Relaxed crystal structures

YAl7N8 (Cm), relaxed in HSE06:
{"group": "Cm", "cell": {"a": 10.15, "b": 6.376, "c": 7.494, "beta": 132.15}, "sites": [["Y", "2a", 0, 0, 0], ["Al", "2a", 0.0962, 0, 0.6746], ["Al", "2a", 0.5072, 0, 0.0172], ["Al", "2a", 0.5784, 0, 0.67], ["Al", "4b", 0.253, 0.2557, 0.5068], ["Al", "4b", 0.3457, 0.2473, 0.1841], ["N", "2a", 0.219, 0, 0.0077], ["N", "2a", 0.2859, 0, 0.6753], ["N", "2a", 0.702, 0, 0.0124], ["N", "2a", 0.7477, 0, 0.6396], ["N", "4b", 0.0355, 0.2703, 0.1949], ["N", "4b", 0.4451, 0.2548, 0.5125]]}

AgCuAl2Te4 (I-4), relaxed in HSE06:
{"group": "I-4", "cell": {"a": 6.218, "c": 12.083}, "sites": [["Ag", "2a", 0, 0, 0], ["Cu", "2c", 0, 0.5, 0.25], ["Al", "2b", 0, 0, 0.5], ["Al", "2d", 0, 0.5, 0.75], ["Te", "8g", 0.2386, 0.2399, 0.3697]]}

ScAl3N4 (Amm2), relaxed in HSE06:
{"group": "Amm2", "cell": {"a": 3.173, "b": 6.379, "c": 8.998}, "sites": [["Sc", "2a", 0, 0, 0], ["Al", "2a", 0, 0, 0.4983], ["Al", "4e", 0.5, 0.2469, 0.2504], ["N", "2b", 0.5, 0, 0.1381], ["N", "2b", 0.5, 0, 0.6257], ["N", "4d", 0, 0.237, 0.3686]]}

ScAl3N4 (Pmn21), relaxed in HSE06:
{"group": "Pmn2_1", "cell": {"a": 6.44, "b": 5.571, "c": 5.016}, "sites": [["Sc", "2a", 0, 0.8368, 0], ["Al", "2a", 0.5, 0.8205, 0.0152], ["Al", "4b", 0.2503, 0.338, 0.0148], ["N", "4b", 0.2662, 0.6558, 0.8908], ["N", "2a", 0, 0.1964, 0.8921], ["N", "2a", 0.5, 0.1583, 0.9306]]}

ScAl3N4 (I-42m), relaxed in HSE06:
{"group": "I-42m", "cell": {"a": 4.508, "c": 8.913}, "sites": [["Sc", "2a", 0, 0, 0], ["Al", "2b", 0, 0, 0.5], ["Al", "4d", 0, 0.5, 0.25], ["N", "8i", 0.2667, 0.2667, 0.1318]]}

ZnAlSbTe (Pmm2), relaxed in HSE06:
{"group": "Pmm2", "cell": {"a": 4.353, "b": 4.375, "c": 6.152}, "sites": [["Zn", "1a", 0, 0, 0], ["Sb", "1b", 0, 0.5, 0.2293], ["Al", "1d", 0.5, 0.5, 0.4705], ["Te", "1c", 0.5, 0, 0.7314]]}
